Relaxed structures from a DFT study of one Rh atom on free-standing monolayer 1H-MoS2 with two neighbouring empty S columns

They can include metastable forms and reference structures, such as a clean host or a free molecule. Learned potentials proposed many of the starting structures, and made any amorphous part.

A slab (Mo27RhS50, net moment 3 μB), relaxed in r2SCAN+rVV10:
78
Lattice="14.2758 8.2421 0 -14.2758 8.2421 0 0 0 17" pbc="T T F"
S -2.352 4.042 6.803
S 0.725 3.996 6.807
S -5.555 4.123 6.794
S 3.921 4.064 6.807
S 7.145 4.127 6.809
S -0.806 6.84 6.811
S 2.355 6.823 6.807
S -10.438 6.875 6.786
S -7.174 6.881 6.798
S -3.968 6.864 6.804
S 5.549 6.852 6.805
S 8.788 6.893 6.806
S 12.118 7.009 6.775
S -12.097 9.457 6.78
S -8.782 9.611 6.803
S -5.551 9.635 6.81
S -2.368 9.645 6.808
S 0.78 9.614 6.801
S 3.945 9.612 6.796
S 7.149 9.609 6.793
S 10.395 9.627 6.789
S -3.899 12.42 6.818
S 2.316 12.435 6.779
S 5.527 12.366 6.793
S -0.727 12.47 6.793
Mo 0.646 2.147 8.34
Mo -7.157 5.04 8.345
Mo -12.08 7.651 8.338
Mo -8.79 7.786 8.346
Mo 7.161 7.781 8.35
Mo -10.406 10.466 8.348
Mo 5.543 10.527 8.344
Mo 8.743 10.532 8.344
Mo 2.353 10.552 8.343
Mo 3.913 13.296 8.338
Mo 0.807 13.451 8.324
Mo -0.555 15.99 8.294
Mo -2.31 2.219 8.363
Mo -3.962 5.013 8.351
Mo -0.809 4.981 8.363
Mo 2.34 4.969 8.357
Mo 5.53 5.011 8.354
Mo 8.761 5.062 8.354
Mo -5.567 7.787 8.353
Mo -2.382 7.79 8.358
Mo 0.78 7.769 8.356
Mo 3.949 7.768 8.352
Mo 10.411 7.84 8.353
Mo -7.163 10.531 8.354
Mo -3.946 10.568 8.361
Mo -0.772 10.576 8.355
Mo -2.276 13.377 8.353
S -2.369 4.031 9.91
S 0.728 3.976 9.903
S -5.562 4.119 9.898
S 3.921 4.059 9.899
S 7.144 4.127 9.901
S -0.804 6.845 9.908
S 2.36 6.825 9.903
S -10.445 6.871 9.896
S -7.18 6.875 9.898
S -3.973 6.86 9.904
S 5.551 6.856 9.899
S 8.789 6.897 9.895
S 12.183 7.095 9.925
S -12.13 9.458 9.906
S -8.789 9.607 9.895
S -5.556 9.631 9.903
S -2.362 9.647 9.91
S 0.79 9.622 9.902
S 3.945 9.62 9.897
S 7.148 9.616 9.898
S 10.387 9.633 9.911
S -3.896 12.431 9.896
S 2.307 12.444 9.886
S 5.521 12.368 9.89
S -0.71 12.487 9.899
Rh -0.786 1.032 10.225

A slab (Mo27RhS50, net moment 3 μB), relaxed in r2SCAN+rVV10:
78
Lattice="14.2758 8.2421 0 -14.2758 8.2421 0 0 0 17" pbc="T T F"
S 2.147 1.283 6.781
S -2.344 4.034 6.778
S 0.739 4.01 6.786
S -5.555 4.115 6.799
S 3.936 4.077 6.803
S 7.15 4.128 6.807
S -0.799 6.849 6.792
S 2.375 6.835 6.797
S -10.449 6.877 6.808
S -7.185 6.875 6.806
S -3.975 6.857 6.794
S 5.572 6.863 6.808
S 8.81 6.901 6.816
S -8.792 9.611 6.806
S -5.563 9.626 6.804
S -2.375 9.632 6.792
S 0.796 9.616 6.793
S 3.964 9.62 6.803
S 7.172 9.615 6.806
S 10.44 9.623 6.791
S -3.907 12.411 6.805
S -0.737 12.436 6.789
S 2.328 12.432 6.802
S 5.525 12.37 6.809
S -2.143 15.236 6.775
Mo -2.218 2.219 8.324
Mo 0.591 2.2 8.338
Mo 3.866 2.244 8.348
Mo -3.957 5.008 8.341
Mo -0.801 4.986 8.337
Mo 2.352 4.983 8.345
Mo -12.088 7.732 8.342
Mo -2.383 7.783 8.343
Mo 0.79 7.769 8.344
Mo 13.571 8.012 8.296
Mo -3.953 10.557 8.349
Mo -0.779 10.551 8.344
Mo 2.365 10.55 8.35
Mo -7.154 5.037 8.354
Mo 5.543 5.019 8.353
Mo -8.797 7.789 8.356
Mo -5.57 7.782 8.351
Mo 3.965 7.773 8.352
Mo 7.182 7.787 8.358
Mo 10.45 7.828 8.351
Mo -7.167 10.53 8.353
Mo 5.56 10.53 8.356
Mo 8.777 10.531 8.352
Mo -5.508 13.302 8.353
Mo -2.277 13.342 8.353
Mo 3.913 13.297 8.362
Mo 0.771 13.379 8.364
S 2.132 1.256 9.907
S -2.342 4.021 9.885
S 0.732 4.006 9.895
S -5.544 4.119 9.9
S 3.93 4.074 9.894
S 7.15 4.128 9.9
S -0.8 6.842 9.89
S 2.368 6.832 9.897
S -10.462 6.889 9.902
S -7.18 6.877 9.902
S -3.968 6.852 9.895
S 5.567 6.861 9.901
S 8.82 6.899 9.895
S -8.794 9.612 9.899
S -5.558 9.625 9.898
S -2.371 9.628 9.897
S 0.79 9.611 9.897
S 3.959 9.617 9.902
S 7.177 9.619 9.907
S 10.462 9.63 9.897
S -3.904 12.409 9.894
S -0.736 12.425 9.911
S 2.311 12.42 9.909
S 5.531 12.369 9.907
S -2.04 15.252 9.927
Rh 0.504 15.289 10.225
